Relaxed structures: Fm-3m NaCl(100) on P21/m ZrS3(001)

6 cells of NaCl(100) on 5 of ZrS3(001), with [01-3] along [120]; the film is strained by +3.6% and −2.4% in the plane and +0.0% along its normal. The learned potential PET-MAD placed the film on the substrate, for up to three pairs of terminations. DFT then relaxed up to 6 Å on each side of the interface, with the rest of the substrate held and the rest of the film rigid, and the same atoms of each slab alone.

The interface (42 Cl, 42 Na, 90 S and 30 Zr atoms), relaxed in r2SCAN+rVV10:
204
Lattice="-7.2734 5.1429 0 -3.6367 -10.2858 0 0 0 57.6" pbc="T T F"
S -6.37 -8.307 6.87
S -10 -5.229 6.863
S -6.364 -5.229 6.863
S -2.727 -5.229 6.863
S -10.007 -3.164 6.87
S -6.37 -3.164 6.87
S -2.734 -3.164 6.87
S -6.364 -0.086 6.863
S -2.727 -0.086 6.863
S -6.37 1.978 6.87
Zr -4.548 -9.339 8.439
Zr -8.184 -4.196 8.439
Zr -4.548 -4.196 8.439
Zr -8.184 0.947 8.439
Zr -4.548 0.947 8.439
S -8.183 -6.767 9.352
S -4.546 -6.767 9.352
S -8.183 -1.624 9.352
S -4.546 -1.624 9.352
S -0.909 -1.624 9.352
S -10.002 -4.201 10.303
S -6.365 -4.201 10.303
S -2.728 -4.201 10.303
S -6.365 0.942 10.303
S -2.728 0.942 10.303
Zr -6.364 -6.771 11.214
Zr -2.728 -6.771 11.214
Zr -6.364 -1.628 11.214
Zr -2.728 -1.628 11.214
Zr -6.364 3.515 11.214
S -4.546 -7.812 12.774
S -8.183 -5.748 12.794
S -4.546 -5.748 12.794
S -8.183 -2.669 12.774
S -4.546 -2.669 12.774
S -8.183 -0.605 12.794
S -4.546 -0.605 12.794
S -0.909 -0.605 12.794
S -8.183 2.474 12.774
S -4.546 2.474 12.774
S -6.364 -7.137 15.834
S -2.728 -7.137 15.834
S -10.001 -4.057 15.814
S -6.364 -4.057 15.814
S -2.728 -4.057 15.814
S -6.364 -1.994 15.834
S -2.728 -1.994 15.834
S -6.364 1.086 15.814
S -2.728 1.086 15.814
S -6.364 3.149 15.834
Zr -4.546 -8.178 17.394
Zr -8.183 -3.035 17.394
Zr -4.546 -3.035 17.394
Zr -8.183 2.108 17.394
Zr -4.546 2.108 17.394
S -8.183 -5.605 18.291
S -4.546 -5.605 18.291
S -8.183 -0.462 18.291
S -4.546 -0.462 18.291
S -0.909 -0.462 18.291
S -6.364 -8.178 19.264
S -10.001 -3.035 19.264
S -6.364 -3.035 19.264
S -2.728 -3.035 19.264
S -6.364 2.108 19.264
Zr -10.001 -5.605 20.161
Zr -6.364 -5.605 20.161
Zr -2.728 -5.605 20.161
Zr -6.364 -0.462 20.161
Zr -2.727 -0.462 20.161
S -8.183 -6.646 21.721
S -4.546 -6.646 21.721
S -8.183 -4.583 21.741
S -4.546 -4.583 21.741
S -8.183 -1.503 21.721
S -4.546 -1.503 21.721
S -0.909 -1.503 21.721
S -8.183 0.56 21.741
S -4.546 0.56 21.741
S -0.909 0.56 21.741
S -6.364 -8.034 24.76
S -6.364 -5.971 24.78
S -2.728 -5.971 24.78
S -10.001 -2.892 24.76
S -6.364 -2.891 24.76
S -2.728 -2.891 24.76
S -6.364 -0.828 24.78
S -2.728 -0.828 24.78
S -6.364 2.251 24.76
S -6.364 4.315 24.78
Zr -8.183 -7.012 26.34
Zr -4.546 -7.012 26.34
Zr -8.183 -1.869 26.34
Zr -4.546 -1.869 26.34
Zr -0.909 -1.869 26.34
S -4.547 -9.578 27.244
S -8.184 -4.444 27.233
S -4.545 -4.435 27.228
S -8.18 0.699 27.236
S -4.543 0.702 27.247
S -6.366 -7.015 28.21
S -2.727 -7.013 28.206
S -6.361 -1.868 28.211
S -2.731 -1.87 28.21
S -6.36 3.275 28.209
Zr -9.993 -4.43 29.111
Zr -6.362 -4.437 29.099
Zr -2.732 -4.449 29.101
Zr -6.369 0.699 29.113
Zr -2.725 0.701 29.12
S -4.558 -5.511 30.617
S -8.169 -3.371 30.636
S -0.886 -0.354 30.648
S -8.198 1.754 30.64
S -4.548 -8.571 30.733
S -8.181 -5.44 30.708
S -4.534 -3.444 30.709
S -8.189 -0.313 30.719
S -4.542 -0.329 30.696
S -4.557 1.746 30.667
Na -4.743 -8.027 34.035
Cl -7.452 -7.172 33.994
Cl -3.812 -5.449 33.998
Cl -9.318 -3.76 33.969
Cl -5.684 -2.038 33.97
Na -8.376 -1.181 34.034
Cl -2.046 -0.317 33.971
Cl -7.446 1.395 34.007
Na -6.568 -4.607 34.078
Na -2.933 -2.882 34.058
Na -4.744 0.535 34.063
Na -6.562 3.961 34.057
Cl -4.747 -8.034 36.792
Na -7.474 -7.178 36.786
Na -3.834 -5.463 36.789
Cl -6.569 -4.604 36.804
Na -9.302 -3.747 36.78
Cl -2.932 -2.888 36.797
Na -5.662 -2.034 36.779
Cl -8.385 -1.18 36.792
Na -2.026 -0.316 36.78
Cl -4.747 0.535 36.802
Na -7.475 1.392 36.792
Cl -6.568 3.966 36.797
Na -4.749 -8.034 39.575
Cl -7.477 -7.177 39.575
Cl -3.84 -5.463 39.575
Na -6.567 -4.606 39.575
Cl -9.295 -3.749 39.575
Na -2.931 -2.892 39.575
Cl -5.658 -2.034 39.575
Na -8.386 -1.177 39.575
Cl -2.022 -0.32 39.575
Na -4.749 0.537 39.575
Cl -7.477 1.394 39.575
Na -6.567 3.966 39.575
Cl -4.749 -8.034 42.352
Na -7.477 -7.177 42.352
Na -3.84 -5.463 42.352
Cl -6.567 -4.606 42.352
Na -9.295 -3.749 42.352
Cl -2.931 -2.892 42.352
Na -5.658 -2.034 42.352
Cl -8.386 -1.177 42.352
Na -2.022 -0.32 42.352
Cl -4.749 0.537 42.352
Na -7.477 1.394 42.352
Cl -6.567 3.966 42.352
Na -4.749 -8.034 45.129
Cl -7.477 -7.177 45.129
Cl -3.84 -5.463 45.129
Na -6.567 -4.606 45.129
Cl -9.295 -3.749 45.129
Na -2.931 -2.892 45.129
Cl -5.658 -2.034 45.129
Na -8.386 -1.177 45.129
Cl -2.022 -0.32 45.129
Na -4.749 0.537 45.129
Cl -7.477 1.394 45.129
Na -6.567 3.966 45.129
Cl -4.748 -8.032 47.893
Na -7.463 -7.173 47.923
Na -3.826 -5.458 47.923
Cl -6.566 -4.604 47.893
Na -9.281 -3.744 47.923
Cl -2.93 -2.889 47.893
Na -5.645 -2.03 47.923
Cl -8.385 -1.175 47.893
Na -2.008 -0.315 47.923
Cl -4.748 0.539 47.893
Na -7.463 1.399 47.923
Cl -6.566 3.968 47.893
Na -4.742 -8.035 50.627
Na -6.561 -4.606 50.627
Na -2.924 -2.892 50.627
Na -8.379 -1.178 50.627
Na -4.742 0.537 50.627
Na -6.561 3.965 50.627
Cl -7.472 -7.179 50.734
Cl -3.835 -5.464 50.734
Cl -9.29 -3.75 50.734
Cl -5.653 -2.036 50.734
Cl -2.017 -0.321 50.734
Cl -7.472 1.393 50.734

The strained slab of Fm-3m NaCl(100) alone (42 Cl and 42 Na atoms), relaxed in r2SCAN+rVV10:
84
Lattice="-7.2734 5.1429 0 -3.6367 -10.2858 0 0 0 30.24" pbc="T T F"
Cl -7.466 -7.184 6.744
Cl -3.832 -5.468 6.739
Cl -9.287 -3.755 6.741
Cl -5.649 -2.038 6.746
Cl -2.014 -0.325 6.744
Cl -7.469 1.387 6.745
Na -4.739 -8.041 6.85
Na -6.557 3.956 6.85
Na -6.552 -4.609 6.85
Na -2.921 -2.899 6.853
Na -8.377 -1.183 6.852
Na -4.733 0.535 6.852
Na -7.47 -7.181 9.546
Na -3.834 -5.468 9.543
Na -9.287 -3.749 9.538
Na -5.652 -2.039 9.544
Na -2.014 -0.326 9.544
Na -7.469 1.388 9.543
Cl -4.744 -8.039 9.578
Cl -6.561 -4.611 9.577
Cl -2.927 -2.897 9.578
Cl -8.385 -1.186 9.582
Cl -4.745 0.532 9.58
Cl -6.562 3.961 9.578
Na -4.75 -8.036 12.343
Cl -7.477 -7.179 12.343
Cl -3.84 -5.464 12.343
Na -6.568 -4.607 12.343
Cl -9.295 -3.75 12.343
Na -2.931 -2.893 12.343
Cl -5.659 -2.036 12.343
Na -8.386 -1.179 12.343
Cl -2.022 -0.322 12.343
Na -4.75 0.536 12.343
Cl -7.477 1.393 12.343
Na -6.568 3.964 12.343
Cl -4.75 -8.036 15.12
Na -7.477 -7.179 15.12
Na -3.84 -5.464 15.12
Cl -6.568 -4.607 15.12
Na -9.295 -3.75 15.12
Cl -2.931 -2.893 15.12
Na -5.659 -2.036 15.12
Cl -8.386 -1.179 15.12
Na -2.022 -0.322 15.12
Cl -4.75 0.536 15.12
Na -7.477 1.393 15.12
Cl -6.568 3.964 15.12
Na -4.75 -8.036 17.896
Cl -7.477 -7.179 17.896
Cl -3.84 -5.464 17.896
Na -6.568 -4.607 17.896
Cl -9.295 -3.75 17.896
Na -2.931 -2.893 17.896
Cl -5.659 -2.036 17.896
Na -8.386 -1.179 17.896
Cl -2.022 -0.322 17.896
Na -4.75 0.536 17.896
Cl -7.477 1.393 17.896
Na -6.568 3.964 17.896
Cl -4.748 -8.034 20.661
Na -7.463 -7.174 20.691
Na -3.827 -5.46 20.691
Cl -6.567 -4.605 20.661
Na -9.282 -3.745 20.691
Cl -2.93 -2.891 20.661
Na -5.645 -2.031 20.691
Cl -8.385 -1.177 20.661
Na -2.008 -0.317 20.691
Cl -4.748 0.538 20.661
Na -7.463 1.397 20.691
Cl -6.567 3.966 20.661
Na -4.743 -8.036 23.394
Na -6.561 -4.608 23.394
Na -2.925 -2.893 23.394
Na -8.38 -1.179 23.394
Na -4.743 0.535 23.394
Na -6.561 3.964 23.394
Cl -7.472 -7.18 23.502
Cl -3.836 -5.466 23.502
Cl -9.291 -3.751 23.502
Cl -5.654 -2.037 23.502
Cl -2.017 -0.323 23.502
Cl -7.472 1.391 23.502
